Relaxed structures: I4/mcm CuAl2(211) on P-31m BaSb2O6(10-11)

3 cells of CuAl2(211) on 3 of BaSb2O6(10-11), with [01-1] along [2-1-1-3]; the film is strained by +4.4% and +2.0% in the plane and −2.9% along its normal. The learned potential PET-MAD placed the film on the substrate, for up to three pairs of terminations. DFT then relaxed up to 6 Å on each side of the interface, with the rest of the substrate held and the rest of the film rigid, and the same atoms of each slab alone.

The interface (60 Al, 18 Ba, 30 Cu, 108 O and 36 Sb atoms), relaxed in r2SCAN+rVV10:
252
Lattice="2.6567 7.3711 0 -13.2835 7.3711 0 0 0 46.08" pbc="T T F"
O 0.386 1.651 7.024
O -7.584 9.022 7.024
O -2.271 9.022 7.024
O -3.724 4.401 7.061
O -11.694 11.772 7.061
O -6.381 11.772 7.061
Sb -5.27 3.341 7.736
Sb 0.043 3.341 7.736
Sb -7.927 10.712 7.736
O -6.306 5.062 7.769
O -0.992 5.062 7.769
O -8.963 12.433 7.769
Ba -10.748 7.717 8.056
Ba -5.435 7.717 8.056
Ba -0.122 7.717 8.056
O -1.682 2.744 8.571
O -9.652 10.115 8.571
O -4.339 10.115 8.571
Sb -7.975 4.484 8.722
Sb -2.661 4.484 8.722
Sb -10.631 11.855 8.722
O -8.579 6.346 9.176
O -3.265 6.346 9.176
O 2.048 6.346 9.176
O -4.256 3.458 9.408
O 1.058 3.458 9.408
O -6.913 10.829 9.408
O -7.32 4.647 10.609
O -2.006 4.647 10.609
O -11.632 7.466 10.571
O -6.319 7.466 10.571
O -1.005 7.466 10.571
O -9.976 12.018 10.609
Sb -7.971 6.458 11.093
Sb -2.658 6.458 11.093
Sb -10.628 13.829 11.093
O -1.015 0.771 11.428
O -8.985 8.143 11.428
O -3.672 8.143 11.428
Ba -5.356 3.263 11.773
Ba -0.042 3.263 11.773
Ba -8.012 10.634 11.773
O -9.606 5.729 11.994
O -4.292 5.729 11.994
O 1.021 5.729 11.994
Sb -10.627 7.416 12.309
Sb -5.313 7.416 12.309
Sb 0 7.416 12.309
O -3.271 1.878 12.808
O -6.949 6.394 12.826
O -1.636 6.394 12.826
O -11.242 9.249 12.808
O -5.928 9.249 12.808
O -9.606 13.765 12.826
O -1.021 2.982 14.19
O -10.012 7.498 14.207
O -4.699 7.498 14.207
O 0.615 7.498 14.207
O -8.991 10.353 14.19
O -3.678 10.353 14.19
Sb -2.657 1.96 14.706
Sb -10.627 9.331 14.706
Sb -5.313 9.331 14.706
O -3.678 3.647 15.021
O -11.648 11.018 15.021
O -6.334 11.018 15.021
Ba -7.97 6.124 15.305
Ba -2.657 6.124 15.305
Ba -10.627 13.495 15.305
O -12.262 8.602 15.589
O -6.949 8.602 15.589
O -1.636 8.602 15.589
Sb 0 2.917 15.904
Sb -7.97 10.289 15.904
Sb -2.657 10.289 15.904
O -1.636 1.896 16.42
O -5.928 4.75 16.403
O -0.615 4.75 16.403
O -9.606 9.267 16.42
O -4.292 9.267 16.42
O -8.585 12.122 16.403
O -4.699 3 17.802
O 0.615 3 17.802
O -8.991 5.854 17.784
O -3.678 5.854 17.784
O 1.636 5.855 17.784
O -7.355 10.371 17.802
Sb -5.313 4.833 18.301
Sb 0 4.833 18.301
Sb -7.97 12.204 18.301
O -11.648 6.519 18.616
O -6.334 6.519 18.616
O -1.021 6.519 18.616
Ba -2.657 1.626 18.9
Ba -10.627 8.997 18.9
Ba -5.313 8.997 18.9
O -6.949 4.104 19.183
O -1.636 4.104 19.183
O -9.606 11.475 19.183
Sb -7.97 5.79 19.499
Sb -2.657 5.79 19.499
Sb -10.627 13.161 19.499
O -4.292 4.768 20.015
O 1.021 4.768 20.015
O -8.585 7.623 19.997
O -3.271 7.623 19.997
O 2.042 7.623 19.997
O -6.949 12.139 20.015
O -7.355 5.872 21.397
O -2.042 5.872 21.397
O -11.648 8.727 21.379
O -6.334 8.727 21.379
O -1.021 8.727 21.379
O -10.012 13.243 21.397
Sb 0 0.334 21.895
Sb -7.97 7.705 21.895
Sb -2.657 7.705 21.895
O -1.029 2.022 22.204
O -8.981 9.396 22.202
O -3.649 9.399 22.164
Ba -5.402 4.531 22.598
Ba -0.021 4.503 22.559
Ba -7.994 11.887 22.607
O -9.593 6.994 22.81
O -4.281 7.008 22.82
O 1.024 6.959 22.751
Sb -0.004 8.639 23.057
Sb -10.624 8.687 23.083
Sb -5.293 8.725 23.071
O -5.782 10.606 23.498
O -3.361 3.067 23.631
O -1.627 7.602 23.598
O -12.26 7.652 23.609
O -6.915 7.667 23.599
O -11.204 10.531 23.558
O -2.042 1.319 24.908
O -4.614 8.863 24.938
O -10.005 8.79 24.971
O -1.152 4.204 25.208
O -6.379 4.339 25.249
O -9.109 11.705 25.171
Sb -2.764 3.081 25.515
Sb -10.688 10.581 25.496
Sb -5.382 10.633 25.482
O -6.382 12.344 25.724
O 1.494 4.827 25.808
O -3.704 4.771 25.856
Ba 2.569 7.239 26.019
Ba -2.802 7.291 25.957
Ba -8.011 7.398 25.959
O -7.109 9.85 25.972
O -12.351 9.722 26.195
O -1.489 9.601 26.689
Sb -0.038 3.94 26.842
Sb -7.939 11.614 26.827
Sb -5.36 4.547 26.998
O -5.49 6.615 27.018
O -1.702 2.59 27.178
O -9.854 10.432 27.314
O -4.754 10.459 27.348
O -8.656 13.568 27.303
O -0.264 7.345 27.852
Al -3.016 1.706 28.062
Al -5.579 7.264 28.682
Al -11.18 6.245 29.038
Al -5.231 9.995 28.969
Al -0.866 6.294 29.122
Al -10.199 10.41 29.066
Cu 0.526 4.058 29.248
Cu -3.363 6.158 29.252
Cu -7.485 8.771 29.279
Al -8.042 6.431 29.791
Al -3.548 3.902 29.882
Al -3.096 8.457 29.911
Al -12.371 9.004 29.853
Al -7.468 11.172 29.895
Al -11.157 12.968 29.975
Cu -5.684 5.256 30.141
Cu -9.975 8.087 30.064
Cu -1.321 2.727 30.177
Cu -0.779 9.09 30.9
Cu -5.165 11.673 31.009
Cu -12.172 6.931 31.198
Al 0.648 3.721 31.633
Al -3.815 6.123 31.631
Al -8.167 8.627 31.635
Al -9.836 5.998 31.821
Al -0.625 6.759 31.84
Al -9.466 11.733 31.782
Al -0.996 0.969 31.882
Al -5.411 3.437 31.867
Al -5.102 9.261 31.852
Al -2.152 3.962 32.183
Al -6.609 6.38 32.178
Al -10.98 8.967 32.182
Cu -2.693 8.317 32.347
Cu 1.823 5.872 32.409
Cu -7.099 10.83 32.361
Cu -0.219 4.989 33.54
Cu -9.059 9.924 33.547
Cu -4.664 7.442 33.552
Al -3.366 1.873 33.662
Al -7.759 4.327 33.683
Al -12.157 6.821 33.727
Al -0.16 2.439 34.035
Al -4.587 4.896 34.035
Al -9.015 7.353 34.035
Al -2.253 6.527 34.13
Al -6.681 8.984 34.13
Al -11.109 11.441 34.13
Al 0.919 7.1 34.408
Al -3.508 9.557 34.408
Al -7.936 12.014 34.408
Cu -2.205 4.021 34.626
Cu -6.632 6.478 34.626
Cu -11.06 8.935 34.626
Cu -4.182 3.116 35.802
Cu -8.61 5.573 35.802
Cu -13.038 8.03 35.802
Al -0.24 4.95 36.015
Al -4.668 7.407 36.015
Al -9.095 9.864 36.015
Al -1.456 7.972 36.222
Al -5.884 10.429 36.222
Al -10.312 12.886 36.222
Al -1.758 2.205 36.3
Al -6.186 4.662 36.3
Al -10.614 7.119 36.3
Al -3.032 5.259 36.633
Al -7.46 7.716 36.633
Al -11.888 10.173 36.633
Cu 0.909 7.069 36.924
Cu -3.519 9.526 36.924
Cu -7.947 11.983 36.924
Cu -1.07 6.184 38.131
Cu -5.498 8.642 38.131
Cu -9.926 11.098 38.131
Al -0.026 0.902 38.358
Al -4.454 3.359 38.358
Al 1.284 5.136 38.426
Al -8.882 5.816 38.358
Al -3.144 7.593 38.426
Al -7.572 10.05 38.426
Al -1.115 3.632 38.57
Al -5.543 6.089 38.57
Al -9.971 8.546 38.57
Al -0.167 8.548 38.678
Al -4.595 11.005 38.678
Al -9.023 13.462 38.678
Cu -3.136 5.243 39.08
Cu -7.564 7.7 39.08
Cu -11.992 10.157 39.08

The strained slab of I4/mcm CuAl2(211) alone (60 Al and 30 Cu atoms), relaxed in r2SCAN+rVV10:
90
Lattice="2.6567 7.3711 0 -13.2835 7.3711 0 0 0 23.04" pbc="T T F"
Cu 0.663 3.631 6.545
Cu -3.765 6.089 6.545
Cu -8.193 8.546 6.545
Al 0.362 7.68 6.969
Al -4.065 10.136 6.969
Al -8.493 12.593 6.97
Al -3.77 3.715 7.146
Al -1.372 5.242 7.07
Al -8.198 6.171 7.146
Al -5.8 7.699 7.07
Al -12.626 8.628 7.146
Al -10.228 10.156 7.07
Al -2.434 7.976 7.228
Al -6.861 10.433 7.228
Al -11.29 12.891 7.228
Cu -1.382 2.7 7.499
Cu -5.811 5.156 7.499
Cu -10.238 7.613 7.499
Cu -0.707 9.187 8.661
Cu -5.135 11.643 8.661
Cu -9.563 14.101 8.661
Al 0.601 3.611 8.972
Al -3.828 6.068 8.972
Al -8.255 8.525 8.972
Al -0.693 6.681 9.31
Al -5.121 9.138 9.311
Al -9.549 11.595 9.311
Al -0.974 0.933 9.387
Al -5.402 3.39 9.387
Al -9.83 5.847 9.387
Al -2.189 3.933 9.579
Al -6.617 6.39 9.579
Al -11.045 8.847 9.579
Cu 1.73 5.778 9.764
Cu -2.698 8.235 9.764
Cu -7.126 10.692 9.764
Cu -0.219 4.884 10.995
Cu -4.647 7.341 10.995
Cu -9.075 9.798 10.995
Al -0.709 9.171 11.181
Al -5.136 11.628 11.181
Al -9.564 14.085 11.181
Al -0.177 2.358 11.472
Al -4.605 4.815 11.472
Al -9.033 7.272 11.472
Al -2.271 6.447 11.568
Al -6.699 8.904 11.568
Al -11.126 11.361 11.568
Al 0.902 7.019 11.845
Al -3.526 9.476 11.845
Al -7.954 11.933 11.845
Cu -2.222 3.941 12.064
Cu -6.65 6.397 12.064
Cu -11.078 8.854 12.064
Cu -4.2 3.035 13.239
Cu -8.628 5.492 13.239
Cu -13.056 7.949 13.239
Al -0.257 4.87 13.453
Al -4.685 7.327 13.453
Al -9.113 9.784 13.453
Al -1.776 2.124 13.737
Al -6.204 4.581 13.737
Al -10.632 7.038 13.737
Al -1.474 7.891 13.66
Al -5.902 10.348 13.66
Al -10.33 12.806 13.66
Al -3.05 5.178 14.071
Al -7.478 7.636 14.071
Al -11.906 10.092 14.071
Cu 0.891 6.988 14.362
Cu -3.537 9.445 14.362
Cu -7.964 11.902 14.362
Cu -1.088 6.104 15.568
Cu -5.515 8.561 15.568
Cu -9.943 11.018 15.568
Al -0.044 0.821 15.796
Al -4.471 3.278 15.796
Al -8.899 5.735 15.796
Al 1.266 5.056 15.863
Al -3.162 7.513 15.863
Al -7.59 9.97 15.863
Al -1.133 3.551 16.008
Al -5.561 6.008 16.008
Al -9.989 8.465 16.008
Al -0.185 8.467 16.115
Al -4.612 10.925 16.115
Al -9.04 13.382 16.115
Cu -3.154 5.162 16.517
Cu -7.581 7.619 16.517
Cu -12.009 10.076 16.517
